Relaxed surfaces of Be8PbSn7As12P4 (P1)

Miller indices refer to the conventional cell with roughly a = 7.8 Å, b = 12.5 Å, c = 7.8 Å, alpha = 71.7°, beta = 90.0°, gamma = 71.7°. A slab's termination, or an adsorbate's site, needn't be the most stable one. Unless it was free, the lattice is the bulk crystal's, which may come from another functional.

A (2-10) slab (48 As, 32 Be, 16 P, 4 Pb and 28 Sn atoms), relaxed in r2SCAN with the first 64 atoms held:
128
Lattice="7.8802 0 0 -0.0654 27.3725 0 0 0 25.1563" pbc="T T F"
As 0.731 6.152 10.437
As 0.711 12.919 10.437
As 3.149 16.444 10.439
As 3.124 2.728 10.471
As 3.122 9.554 10.482
As 0.699 19.825 10.467
As 3.073 23.264 10.465
As 0.685 26.675 10.459
P 6.679 2.95 10.788
As 5.099 6.376 10.812
P 6.646 9.778 10.801
As 5.085 13.229 10.809
P 6.586 16.676 10.77
As 5.067 20.096 10.809
P 6.632 23.486 10.785
As 5.062 26.913 10.885
Sn 0.918 1.71 11.442
Be 4.959 1.738 11.427
Be 6.859 5.054 11.398
Sn 0.9 8.553 11.442
Be 4.941 8.559 11.441
Be 6.821 11.878 11.414
Pb 0.888 15.394 11.447
Be 4.925 15.425 11.426
Be 6.803 18.755 11.418
Sn 0.87 22.239 11.442
Be 4.908 22.284 11.414
Be 6.815 25.576 11.432
Sn 2.899 5.138 11.473
Sn 2.902 11.965 11.476
Sn 2.889 18.829 11.478
Sn 2.858 25.663 11.493
As 4.682 1.494 13.664
As 7.119 5.02 13.666
As 4.67 8.4 13.694
As 7.044 11.84 13.692
As 4.655 15.25 13.686
As 7.029 18.676 13.698
As 4.636 22.1 13.663
As 7.027 25.501 13.709
As 1.175 1.805 14.035
P 2.676 5.252 13.997
As 1.157 8.671 14.035
P 2.722 12.061 14.011
P 2.703 18.898 14.015
As 1.124 22.324 14.039
P 2.671 25.726 14.027
As 1.152 15.488 14.112
Be 2.911 0.453 14.641
Be 2.894 7.33 14.644
Be 0.999 10.859 14.641
Be 2.884 21.002 14.625
Sn 6.872 0.54 14.703
Be 1.015 4 14.652
Pb 4.859 3.969 14.674
Sn 6.859 7.404 14.705
Sn 4.84 10.814 14.669
Be 2.905 14.151 14.659
Sn 6.828 14.238 14.72
Be 0.984 17.686 14.654
Sn 4.823 17.658 14.669
Sn 6.805 21.086 14.699
Be 0.966 24.507 14.667
Sn 4.806 24.501 14.669
As 7.126 1.31 6.978
As 4.725 4.662 7.028
As 4.695 11.49 7.036
As 4.65 18.322 7.032
As 4.64 25.078 7.034
As 7.026 8.093 7.067
As 7.009 14.929 7.076
As 6.99 21.757 7.052
Be 2.966 3.801 8.017
Be 2.959 10.601 8.043
Be 0.969 0.485 8.079
As 1.09 5.086 8.116
Be 0.939 7.319 8.112
Be 0.921 14.124 8.099
Be 2.961 17.417 8.135
Be 0.906 20.958 8.067
Be 2.919 24.249 8.134
Pb 4.993 0.104 8.198
Sn 4.944 6.955 8.237
As 1.056 11.879 8.155
Sn 4.914 13.793 8.23
P 2.771 15.294 8.208
As 1.057 18.734 8.173
Sn 4.896 20.622 8.223
P 2.749 22.128 8.22
As 1.044 25.608 8.154
P 2.782 1.714 8.264
Sn 6.773 3.527 8.261
P 2.805 8.498 8.258
Sn 6.72 10.351 8.284
Sn 6.699 17.209 8.267
Sn 6.716 24.025 8.269
As 0.825 10.528 16.845
As 0.823 17.293 16.845
As 2.987 20.786 16.842
As 3.005 0.264 16.873
As 0.798 3.734 16.859
As 3.004 7.12 16.868
As 3.007 13.946 16.888
As 0.754 24.265 16.875
P 6.734 0.524 17.216
P 6.725 7.35 17.216
P 6.695 14.17 17.233
P 6.663 21.07 17.208
Be 6.82 2.658 17.312
Be 4.934 6.187 17.323
Be 6.822 9.487 17.271
As 5.006 10.764 17.276
Be 4.928 12.986 17.313
Be 6.801 16.303 17.275
As 5.005 17.625 17.276
Be 4.919 19.865 17.277
Be 6.766 23.195 17.28
As 4.964 24.494 17.28
Be 4.888 26.727 17.299
As 5.017 3.955 17.388
Sn 2.808 23.099 18.146
Sn 2.837 2.583 18.18
Sn 0.93 6.045 18.239
Sn 2.848 9.419 18.245
Sn 0.91 12.848 18.203
Sn 2.859 16.246 18.252
Pb 0.889 19.678 18.315
Sn 0.861 26.576 18.266

A (2-10) slab (48 As, 32 Be, 16 P, 4 Pb and 28 Sn atoms), relaxed in r2SCAN with the first 40 atoms held:
128
Lattice="7.8802 0 0 -0.0654 27.3725 0 0 0 27.3472" pbc="T T F"
As 4.682 1.494 12.628
As 7.119 5.02 12.63
As 4.655 15.25 12.65
As 4.636 22.1 12.628
As 4.67 8.4 12.658
As 7.044 11.84 12.656
As 7.029 18.676 12.662
As 7.027 25.501 12.673
As 1.175 1.805 13
P 2.676 5.252 12.961
As 1.157 8.671 13
P 2.722 12.061 12.976
P 2.703 18.898 12.979
As 1.124 22.324 13.003
P 2.671 25.726 12.991
As 1.152 15.488 13.076
Be 2.911 0.453 13.605
Be 1.015 4 13.617
Pb 4.859 3.969 13.638
Be 2.894 7.33 13.609
Sn 4.84 10.814 13.633
Be 0.999 10.859 13.605
Be 2.905 14.151 13.623
Be 0.984 17.686 13.618
Sn 4.823 17.658 13.633
Be 2.884 21.002 13.589
Be 0.966 24.507 13.632
Sn 4.806 24.501 13.633
Sn 6.872 0.54 13.667
Sn 6.859 7.404 13.669
Sn 6.828 14.238 13.684
Sn 6.805 21.086 13.663
As 3.134 0.415 15.883
As 0.745 3.825 15.876
As 3.119 7.251 15.889
As 0.726 10.675 15.854
As 3.117 14.077 15.9
As 0.707 17.442 15.855
As 3.144 20.967 15.857
As 0.695 24.348 15.885
Sn 5.128 15.618 7.944
Sn 5.102 22.52 7.958
As 0.795 13.18 9.146
As 3.031 9.963 9.22
As 0.706 20.055 9.222
As 3.051 3.202 9.288
As 0.705 6.565 9.252
As 0.611 27.034 9.305
As 3.149 16.72 9.55
As 3.092 23.586 9.605
P 6.554 16.948 9.775
As 5.097 20.462 9.828
P 6.586 23.826 9.835
As 5.106 13.607 9.874
Be 4.864 9.163 10.138
P 6.679 10.24 10.135
P 6.668 3.523 10.243
Be 6.925 12.325 10.226
Be 4.862 2.378 10.272
Pb 0.812 15.536 10.339
Be 6.856 19.07 10.333
As 5.087 0.155 10.368
Sn 0.915 2.067 10.375
Sn 2.793 5.523 10.431
Be 6.918 5.641 10.399
As 5.036 6.991 10.379
Sn 0.924 8.891 10.365
Sn 2.881 12.255 10.38
Sn 2.867 19.185 10.391
Sn 0.791 22.399 10.357
Be 6.831 25.996 10.475
Sn 2.772 26.084 10.454
Be 4.945 15.82 10.585
Be 4.945 22.683 10.588
As 5.12 10.904 16.223
P 6.638 14.34 16.219
As 5.088 17.767 16.23
P 6.595 21.231 16.198
As 5.104 24.664 16.245
P 6.672 0.641 16.298
P 6.65 7.477 16.267
As 5.12 4.09 16.356
Be 6.86 9.576 16.808
Be 4.964 13.121 16.83
Be 4.948 19.961 16.815
Sn 2.921 23.369 16.79
Sn 2.936 2.8 16.943
Be 6.875 2.761 16.878
Sn 0.915 6.233 16.868
Be 4.869 6.315 16.904
Sn 2.933 9.662 16.904
Sn 0.871 13.084 16.852
Be 6.811 16.43 16.855
Sn 2.915 16.484 16.897
Pb 0.866 19.901 16.91
Be 6.819 23.283 16.911
Sn 0.876 26.753 16.868
Be 4.83 26.845 16.883
As 7.026 2.246 19.031
As 4.221 6.329 19.109
As 7.012 9.365 19.073
As 4.762 13.022 19.077
As 6.916 16.34 19.116
As 4.821 19.542 19.122
As 4.207 26.741 19.085
As 7.094 23.514 19.249
As 1.673 6.5 19.384
P 2.854 9.873 19.437
P 2.78 16.53 19.425
P 2.775 23.1 19.358
As 1.662 26.812 19.387
P 2.896 2.731 19.498
Be 1.162 8.667 19.502
Be 2.906 11.964 19.48
As 1.079 13.187 19.476
Be 0.964 15.418 19.52
Be 2.826 18.659 19.547
Sn 5.073 22.028 19.52
Be 0.888 22.076 19.517
Be 1.149 1.585 19.553
As 1.022 19.904 19.634
Be 2.941 4.753 19.718
Be 2.989 25.108 19.671
Sn 6.815 11.766 20.181
Sn 4.878 15.284 20.53
Sn 5.005 1.53 20.6
Sn 6.835 18.515 20.643
Pb 4.88 8.522 20.706

A (2-10) slab (48 As, 32 Be, 16 P, 4 Pb and 28 Sn atoms), relaxed in r2SCAN with the first 40 atoms held:
128
Lattice="7.8802 0 0 -0.0654 27.3725 0 0 0 27.3472" pbc="T T F"
As 4.682 1.494 12.628
As 7.119 5.02 12.63
As 4.655 15.25 12.65
As 4.636 22.1 12.628
As 4.67 8.4 12.658
As 7.044 11.84 12.656
As 7.029 18.676 12.662
As 7.027 25.501 12.673
As 1.175 1.805 13
P 2.676 5.252 12.961
As 1.157 8.671 13
P 2.722 12.061 12.976
P 2.703 18.898 12.979
As 1.124 22.324 13.003
P 2.671 25.726 12.991
As 1.152 15.488 13.076
Be 2.911 0.453 13.605
Be 1.015 4 13.617
Pb 4.859 3.969 13.638
Be 2.894 7.33 13.609
Sn 4.84 10.814 13.633
Be 0.999 10.859 13.605
Be 2.905 14.151 13.623
Be 0.984 17.686 13.618
Sn 4.823 17.658 13.633
Be 2.884 21.002 13.589
Be 0.966 24.507 13.632
Sn 4.806 24.501 13.633
Sn 6.872 0.54 13.667
Sn 6.859 7.404 13.669
Sn 6.828 14.238 13.684
Sn 6.805 21.086 13.663
As 3.134 0.415 15.883
As 0.745 3.825 15.876
As 3.119 7.251 15.889
As 0.726 10.675 15.854
As 3.117 14.077 15.9
As 0.707 17.442 15.855
As 3.144 20.967 15.857
As 0.695 24.348 15.885
Sn 5.042 15.832 7.797
Sn 5.096 22.548 7.961
As 0.932 13.362 8.944
As 0.695 20.076 9.232
As 3.021 3.285 9.272
As 0.669 6.696 9.281
As 3.107 10.033 9.267
As 0.607 27.073 9.308
As 5.069 13.693 9.569
As 3.181 16.759 9.615
As 3.094 23.615 9.616
Be 6.925 12.535 9.676
P 6.511 16.992 9.732
As 5.098 20.488 9.827
P 6.582 23.854 9.827
Be 4.854 2.435 10.199
P 6.662 3.563 10.174
Sn 2.9 12.358 10.331
Pb 0.79 15.627 10.306
Be 6.849 19.077 10.347
As 5.071 0.21 10.373
Sn 0.901 2.113 10.372
Sn 2.792 5.619 10.426
Be 6.917 5.689 10.442
As 5.073 7.124 10.372
Sn 0.973 9.019 10.419
Be 4.909 9.355 10.355
Sn 2.864 19.219 10.4
Sn 0.787 22.423 10.357
P 6.755 10.613 10.51
Be 6.827 26.029 10.48
Sn 2.763 26.116 10.459
Be 4.991 15.751 10.56
Be 4.95 22.706 10.592
As 5.115 10.891 16.228
P 6.655 14.281 16.208
As 5.092 17.762 16.222
P 6.587 21.232 16.196
As 5.107 24.663 16.246
P 6.671 0.641 16.293
P 6.649 7.48 16.259
As 5.122 4.085 16.354
Be 6.863 9.571 16.826
Be 4.952 13.102 16.825
Be 6.813 16.405 16.822
Be 4.947 19.952 16.824
Sn 2.922 23.368 16.792
Sn 2.934 2.798 16.944
Be 6.877 2.753 16.88
Sn 0.914 6.234 16.866
Be 4.87 6.312 16.897
Sn 2.927 9.653 16.91
Sn 0.898 13.063 16.892
Sn 2.918 16.483 16.895
Pb 0.86 19.905 16.908
Be 6.818 23.279 16.911
Sn 0.875 26.753 16.871
Be 4.83 26.841 16.883
As 7.028 2.255 19.041
As 4.225 6.323 19.103
As 7.021 9.388 19.08
As 4.79 12.98 19.069
As 6.931 16.312 19.076
As 4.821 19.543 19.131
As 4.204 26.74 19.088
As 7.096 23.511 19.249
As 1.678 6.5 19.379
P 2.859 9.865 19.438
P 2.788 16.527 19.422
P 2.773 23.095 19.359
As 1.661 26.811 19.39
P 2.895 2.729 19.497
Be 1.159 8.667 19.505
Be 2.919 11.957 19.488
As 1.089 13.175 19.506
Be 0.98 15.401 19.514
Be 2.83 18.656 19.547
Sn 5.075 22.027 19.53
Be 0.885 22.068 19.518
Be 1.147 1.583 19.556
As 1.02 19.894 19.629
Be 2.942 4.75 19.713
Be 2.988 25.104 19.67
Sn 6.822 11.762 20.285
Sn 4.888 15.255 20.487
Sn 5 1.529 20.602
Sn 6.84 18.475 20.622
Pb 4.898 8.518 20.697

A (01-2) slab (48 As, 32 Be, 16 P, 4 Pb and 28 Sn atoms), relaxed in r2SCAN with the first 64 atoms held:
128
Lattice="7.8807 0 0 0.0602 27.369 0 0 0 25.1573" pbc="T T F"
Sn 1.036 5.192 10.439
Sn 1.051 12.034 10.438
Sn 1.066 18.877 10.437
Pb 1.084 25.721 10.443
Sn 3.041 1.778 10.476
Be 6.86 1.813 10.488
Be 4.978 5.13 10.516
Sn 3.042 8.612 10.461
Be 6.898 8.635 10.473
Be 4.994 11.95 10.5
Sn 3.051 15.456 10.485
Be 6.912 15.483 10.511
Be 5.009 18.776 10.489
Sn 3.079 22.284 10.479
Be 6.904 22.307 10.492
Be 5.025 25.635 10.502
P 5.153 3.034 11.129
As 6.732 6.451 11.112
P 5.175 9.85 11.057
As 6.744 13.284 11.107
P 5.182 16.686 11.129
As 6.745 20.113 11.094
P 5.196 23.535 11.131
As 6.717 27.008 11.127
As 0.823 2.781 11.44
As 0.838 9.629 11.446
As 3.257 19.869 11.447
As 3.21 6.209 11.463
As 3.229 13.042 11.459
As 0.852 16.48 11.47
As 0.86 23.246 11.469
As 3.32 26.759 11.493
Be 1.036 2.831 13.716
Sn 4.974 2.932 13.664
Sn 6.987 6.338 13.706
Be 2.931 6.362 13.719
Be 1.052 9.69 13.729
Pb 4.991 9.775 13.67
Be 2.948 13.237 13.715
Sn 7.009 13.202 13.703
Be 1.066 16.554 13.743
Sn 5.004 16.616 13.666
Sn 7.01 20.036 13.688
Be 2.985 20.058 13.699
Be 1.081 23.374 13.727
Sn 5.019 23.458 13.665
Be 2.999 26.906 13.737
Sn 7.019 26.88 13.712
As 2.772 4.168 14.321
As 2.819 17.875 14.338
P 1.262 21.273 14.284
As 2.832 24.708 14.334
P 1.209 0.74 14.356
P 1.223 7.59 14.358
As 2.744 11.063 14.354
P 1.24 14.457 14.356
As 4.76 0.535 14.697
As 7.165 3.924 14.674
As 4.768 7.3 14.696
As 7.227 10.813 14.72
As 4.791 14.205 14.667
As 7.178 17.633 14.69
As 4.807 21.053 14.673
As 7.197 24.465 14.686
Pb 5.035 14.052 6.778
Sn 5.015 0.384 6.927
Sn 6.949 3.821 6.91
Sn 5.023 7.204 6.934
Sn 6.978 10.655 6.923
Sn 5.051 20.927 6.874
Sn 6.969 24.347 6.925
Sn 6.969 17.484 7.02
Be 1.033 0.45 7.836
Be 2.951 10.793 7.849
Be 2.941 17.668 7.847
Be 2.961 24.505 7.816
P 1.185 25.685 7.823
As 2.854 1.734 7.87
Be 2.938 3.966 7.854
P 1.155 5.135 7.926
Be 1.059 7.265 7.851
As 2.859 8.562 7.852
P 1.182 11.993 7.927
Be 1.083 14.135 7.891
As 2.862 15.449 7.882
P 1.172 18.858 7.921
Be 1.077 20.996 7.866
As 2.897 22.273 7.873
As 7.049 1.507 8.285
As 4.877 4.899 8.289
As 7.073 8.33 8.267
As 4.895 11.702 8.278
As 7.081 15.153 8.317
As 4.869 18.629 8.263
As 7.076 22.029 8.282
As 4.894 25.448 8.278
Sn 1.136 1.315 16.872
Sn 2.927 4.74 16.897
P 5.071 6.268 16.882
Sn 1.137 8.155 16.877
Sn 2.943 11.604 16.918
P 5.109 13.116 16.877
Sn 1.158 14.987 16.877
Sn 2.985 18.413 16.915
P 5.119 19.973 16.9
Pb 1.205 21.85 16.92
Sn 3.014 25.284 16.919
P 5.14 26.827 16.93
As 6.803 2.869 16.988
As 6.805 9.669 17.044
Be 6.979 11.912 16.974
As 6.819 16.521 17.006
Be 6.966 18.759 17.019
As 6.803 23.449 16.99
Be 4.909 1.57 17.06
Be 6.944 5.1 17.067
Be 4.927 8.385 17.091
Be 4.941 15.219 17.085
Be 4.962 22.091 17.084
Be 6.985 25.661 17.101
As 3.18 2.45 18.097
As 0.861 5.885 18.089
As 3.191 9.289 18.089
As 0.848 12.722 18.09
As 3.212 16.111 18.107
As 0.879 19.482 18.103
As 0.926 26.422 18.099
As 3.315 23.033 18.186

A (230) slab (48 As, 32 Be, 16 P, 4 Pb and 28 Sn atoms), relaxed in r2SCAN with the first 64 atoms held:
128
Lattice="7.8802 0 0 -0.0467 27.4311 0 0 0 25.1694" pbc="T T F"
Be 6.868 6.26 10.443
Be 6.835 13.096 10.43
Be 6.838 26.799 10.447
Pb 4.868 2.811 10.53
Sn 2.909 6.219 10.547
Sn 4.854 9.674 10.53
Sn 2.916 13.067 10.532
Sn 4.842 16.532 10.531
Be 6.822 19.962 10.463
Be 0.99 23.393 10.536
Sn 4.829 23.39 10.53
Sn 2.881 26.771 10.549
Be 1.024 2.841 10.552
Be 1.013 9.716 10.563
Be 1.002 16.555 10.551
Sn 2.907 19.93 10.553
As 0.725 14.368 11.079
As 0.718 21.219 11.148
As 7.05 24.631 11.147
As 0.755 0.655 11.151
As 7.129 4.115 11.177
As 0.74 7.536 11.151
As 7.058 10.94 11.164
As 7.048 17.79 11.16
As 5.132 0.335 11.52
P 2.686 3.881 11.508
As 5.108 7.259 11.488
P 2.736 10.714 11.481
As 5.099 14.123 11.497
P 2.722 17.567 11.476
As 5.086 20.989 11.519
P 2.694 24.408 11.466
Be 2.869 24.54 13.65
Be 2.903 3.975 13.683
Be 2.919 10.812 13.666
Pb 0.902 14.255 13.75
Be 2.902 17.704 13.663
Sn 0.888 21.118 13.75
Sn 0.923 0.545 13.751
Be 4.963 0.568 13.771
Sn 6.868 3.943 13.773
Sn 0.91 7.403 13.75
Be 4.951 7.406 13.756
Sn 6.842 10.784 13.769
Be 4.939 14.286 13.771
Sn 6.823 17.663 13.767
Be 4.927 21.16 13.783
Sn 6.83 24.511 13.752
As 4.64 25.812 14.299
As 3.129 1.803 14.379
As 4.679 5.232 14.368
As 3.131 8.645 14.367
As 4.669 12.1 14.371
As 3.163 15.559 14.397
As 4.655 18.981 14.37
As 3.092 22.384 14.384
P 6.683 1.58 14.696
As 1.167 5.002 14.739
P 6.655 8.421 14.686
As 1.166 11.779 14.74
P 6.6 15.326 14.727
As 1.143 18.703 14.708
P 6.65 22.158 14.701
As 1.133 25.568 14.716
Sn 0.822 5.061 6.824
Sn 0.931 25.397 6.846
Sn 6.917 8.276 6.927
Pb 0.822 18.575 6.915
Sn 0.854 11.732 7.015
Sn 6.881 15.069 6.969
Sn 6.894 21.945 6.953
As 4.737 2.888 7.714
Sn 6.905 1.446 7.768
Be 2.974 1.542 7.809
Be 4.992 5.129 7.85
As 3.058 6.213 7.931
Be 2.947 8.449 7.892
As 4.785 9.649 7.913
Be 4.936 11.868 7.889
As 3.068 13.055 7.923
Be 2.95 15.279 7.895
As 4.768 16.538 7.911
Be 4.921 18.784 7.919
As 3.053 19.973 7.943
Be 2.929 22.19 7.881
As 4.779 23.407 7.904
Be 4.884 25.61 7.879
As 3.03 26.801 7.931
As 1.188 2.75 8.26
P 6.795 6.048 8.318
As 1.042 9.398 8.349
P 6.744 12.835 8.316
P 6.722 19.759 8.346
As 1.025 23.168 8.302
P 6.787 26.477 8.266
As 1.026 16.176 8.356
Be 6.842 22.834 16.733
As 6.995 0.59 16.888
As 6.941 7.419 16.912
Sn 3.033 9.225 16.948
Sn 4.713 12.712 16.949
As 6.944 14.293 16.922
Sn 3.003 2.3 16.987
Sn 4.731 5.803 16.957
As 0.823 10.781 17.045
Be 1.02 13.019 17.035
Sn 3.009 16.111 16.96
As 0.818 17.725 16.997
Sn 3.017 22.853 16.993
As 0.766 24.437 16.994
Pb 4.725 26.247 17.034
As 0.836 3.958 17.064
Be 1.044 6.18 17.099
Sn 4.86 19.532 17.056
Be 0.999 26.683 17.088
Be 6.793 2.753 17.207
Be 6.759 9.604 17.182
Be 6.747 16.488 17.171
Be 0.964 19.864 17.631
As 6.93 20.905 17.916
P 2.745 6.982 18.028
P 2.69 13.837 17.993
P 2.669 0.096 18.107
P 2.83 20.647 18.141
As 5.255 23.785 18.052
As 5.007 3.54 18.207
As 5.011 10.44 18.201
As 4.988 17.224 18.247

A (032) slab (48 As, 32 Be, 16 P, 4 Pb and 28 Sn atoms), relaxed in r2SCAN with the first 64 atoms held:
128
Lattice="7.8807 0 0 0.0416 27.4335 0 0 0 25.1698" pbc="T T F"
As 2.739 16.469 10.429
As 2.776 2.72 10.46
P 5.153 6.174 10.455
As 2.772 9.562 10.468
P 5.17 12.956 10.456
P 5.173 19.88 10.486
As 2.81 23.302 10.453
P 5.182 26.742 10.48
As 7.141 2.969 10.807
As 0.823 6.381 10.798
As 7.165 9.811 10.817
As 0.834 13.248 10.795
As 7.223 16.729 10.788
As 0.843 20.131 10.794
As 7.169 23.552 10.8
As 0.846 26.963 10.866
Sn 4.964 1.667 11.41
Sn 3.041 5.135 11.416
Be 6.86 5.158 11.387
Sn 4.974 8.525 11.409
Sn 3.037 11.976 11.419
Be 6.893 11.995 11.401
Pb 4.987 15.39 11.41
Sn 3.041 18.858 11.425
Be 6.902 18.891 11.409
Sn 4.995 22.243 11.41
Sn 3.065 25.705 11.437
Be 6.89 25.725 11.419
Be 1.026 1.698 11.51
Be 1.036 8.54 11.521
Be 1.047 15.416 11.51
Be 1.057 22.295 11.494
As 6.657 5.024 13.649
P 1.207 1.511 13.675
P 1.209 8.434 13.705
As 6.727 11.857 13.672
P 1.219 15.297 13.699
As 6.735 18.708 13.679
P 1.231 22.162 13.675
As 6.731 25.55 13.688
As 4.751 1.803 14.014
As 3.259 5.284 14.008
As 4.76 8.686 14.014
As 3.205 12.107 14.019
As 3.219 18.957 14.026
As 4.781 22.369 14.018
As 3.243 25.799 14.037
As 4.763 15.517 14.086
Be 2.93 0.55 14.62
Sn 6.955 0.531 14.638
Pb 1.023 3.944 14.629
Be 2.939 7.446 14.628
Sn 6.959 7.413 14.644
Sn 1.031 10.798 14.629
Be 2.926 14.28 14.639
Sn 1.042 17.656 14.629
Be 2.939 21.146 14.606
Sn 7 21.123 14.635
Sn 1.052 24.513 14.628
Be 4.965 3.971 14.729
Be 4.974 10.85 14.714
Sn 6.983 14.26 14.656
Be 4.985 17.686 14.729
Be 4.995 24.528 14.741
As 6.728 1.383 6.864
As 6.813 8.173 6.964
As 6.823 15.021 6.982
As 6.826 21.862 6.962
P 1.184 4.736 7.118
P 1.207 11.582 7.122
P 1.249 18.43 7.125
P 1.246 25.21 7.11
Be 5.038 0.521 7.949
Be 2.902 3.959 8.036
Be 5.058 7.373 8.005
Be 2.909 10.777 8.042
Be 5.072 14.187 8.003
Be 5.08 21.041 8.002
As 3.147 1.761 8.124
As 3.115 8.562 8.13
As 3.147 15.377 8.078
As 3.158 22.244 8.108
Be 2.935 24.469 8.119
Pb 0.881 0.115 8.183
Sn 7.072 3.577 8.219
As 4.866 5.188 8.231
Sn 0.919 6.968 8.222
Sn 7.117 10.415 8.239
Sn 0.949 13.823 8.216
Sn 7.13 17.292 8.221
Be 2.896 17.601 8.159
Sn 0.954 20.67 8.21
Sn 7.116 24.12 8.222
As 4.895 11.993 8.252
As 4.884 18.862 8.271
As 4.904 25.763 8.256
As 2.918 0.268 16.835
P 5.093 3.733 16.839
As 2.917 7.12 16.833
P 5.08 10.565 16.821
P 5.078 17.357 16.829
As 2.923 20.823 16.806
As 2.917 13.967 16.85
P 5.125 24.312 16.851
As 0.909 10.772 17.235
As 0.906 17.644 17.235
As 7.098 21.125 17.244
As 0.938 24.533 17.237
As 7.043 0.531 17.251
Be 6.905 2.757 17.289
As 0.91 3.94 17.337
Be 1.018 6.162 17.303
As 7.048 7.374 17.256
Be 6.899 9.6 17.254
Be 1.023 12.988 17.289
As 7.07 14.211 17.271
Be 6.912 16.433 17.258
Be 1.023 19.874 17.254
Be 6.944 23.339 17.262
Be 1.05 26.757 17.276
Sn 3.136 23.155 18.098
Sn 3.131 2.595 18.162
Sn 4.925 5.948 18.214
Sn 3.12 9.447 18.17
Sn 4.938 12.779 18.197
Sn 3.106 16.291 18.181
Sn 4.965 26.533 18.228
Pb 4.955 19.637 18.307

A (100) slab (24 As, 16 Be, 8 P, 2 Pb and 14 Sn atoms), relaxed in r2SCAN with the first 27 atoms held:
64
Lattice="7.8802 0 0 3.9097 11.8716 0 0 0 29.0689" pbc="T T F"
Be 4.946 4.317 11.592
Sn 8.785 4.311 11.591
As 8.596 8.785 11.811
As 5.089 8.983 12.253
Be 6.825 7.518 12.468
Sn 2.906 7.584 12.552
As 7.124 0.306 12.771
P 2.681 0.439 13.153
Be 4.929 10.928 13.443
Pb 8.773 10.893 13.455
As 4.674 3.551 13.717
As 9.042 3.72 14.119
Be 2.898 2.263 14.341
Sn 6.864 2.318 14.419
As 7.048 6.862 14.65
P 2.727 6.988 15.018
Sn 4.845 5.61 15.312
Be 8.883 5.661 15.296
As 4.66 10.145 15.571
As 9.037 10.259 16.046
Be 2.91 8.823 16.208
Sn 6.833 8.891 16.291
As 3.124 1.567 16.513
P 6.679 1.695 16.879
Sn 0.918 0.324 17.172
Be 4.959 0.355 17.164
As 8.611 4.872 17.411
As 7.01 4.553 7.204
P 2.611 4.704 7.501
As 4.566 7.71 8.077
Sn 4.745 3.713 8.179
Be 8.808 3.682 8.245
Be 2.905 6.379 8.921
Sn 6.72 6.527 8.935
As 6.906 11.025 8.905
As 8.997 7.854 9.167
Be 8.773 9.994 9.546
Sn 4.789 9.696 9.71
P 10.573 11.066 9.663
As 8.605 2.306 9.96
As 5.06 2.401 10.398
Be 6.856 1.053 10.588
Sn 2.876 1.005 10.667
As 3.136 5.539 11.005
P 6.643 5.675 11.359
As 5.117 5.012 17.827
Be 6.843 3.54 18.037
Sn 2.932 3.623 18.116
As 3.163 8.166 18.372
P 6.634 8.263 18.743
Sn 8.823 6.946 19.013
Be 4.92 6.913 19.092
As 8.654 11.458 19.305
Be 6.824 10.276 19.428
As 5.031 11.573 19.739
As 6.903 2.763 20.222
Sn 10.73 10.064 20.185
Be 1.014 1.869 20.364
P 2.748 3.034 20.56
Be 2.833 5.07 21.168
Sn 6.762 5.12 21.235
As 4.596 6.427 21.34
Pb 4.76 1.409 21.424
As 8.97 6.442 21.579

A (001) slab (24 As, 16 Be, 8 P, 2 Pb and 14 Sn atoms), relaxed in r2SCAN with the first 27 atoms held:
64
Lattice="7.8807 0 0 -3.9126 11.8707 0 0 0 29.0634" pbc="T T F"
As -0.711 8.823 11.63
Sn -0.918 4.316 11.905
Be 2.943 4.348 11.922
P 1.214 5.674 12.189
As 4.765 5.569 12.574
Sn 4.964 1.009 12.789
Be 1.026 0.946 12.872
As 2.776 2.394 13.093
As -0.74 2.257 13.498
Be -0.983 9.618 13.747
Sn 3.042 9.593 13.742
P -2.706 10.946 13.979
As 0.838 10.84 14.413
Sn 1.036 6.296 14.65
Be 4.978 6.257 14.741
As -1.149 7.691 14.955
As 3.21 7.553 15.36
Sn 3.041 3.021 15.614
Be 6.86 3.058 15.616
P 5.153 4.406 15.901
As 0.823 4.248 16.269
Pb -2.889 11.585 16.514
Be 1.052 11.519 16.594
As 6.657 1.14 16.822
As 3.259 0.999 17.242
Sn -0.894 8.287 17.482
Be 2.931 8.313 17.488
As -1.111 10.394 7.518
As 3.261 10.421 7.737
Sn 3.111 5.4 7.872
Be -2.879 9.041 7.919
Sn 1.109 9.102 7.866
Pb 1.053 2.062 8.514
P 5.096 7.004 8.515
Be -1.059 5.809 8.726
As 0.957 6.723 8.852
As -1.119 3.685 9.369
Be 4.943 2.429 9.679
As 3.075 3.553 9.793
Be 2.981 10.92 10.001
Sn -0.964 10.943 10.081
P 5.151 0.394 10.338
As 0.766 0.34 10.698
Be 1.053 7.509 11.031
Sn 4.948 7.606 10.96
As 2.763 8.997 11.233
P 1.256 9.657 17.772
Sn 4.904 4.83 18.413
Be 0.954 4.934 18.508
As -2.837 9.752 18.474
As 2.773 6.344 18.644
As -0.83 6.19 19.099
Be 2.715 1.692 19.291
Sn 6.812 1.664 19.43
P 1.063 2.993 19.384
As 4.587 2.88 20.13
As -1.604 11.314 20.116
Sn 0.862 10.253 20.231
Be -1.122 7.442 20.908
Sn 2.921 7.437 20.984
Be -3.308 10.169 21.039
As 2.853 11.606 21.224
P 5.032 8.266 21.854
As 0.682 8.278 21.969
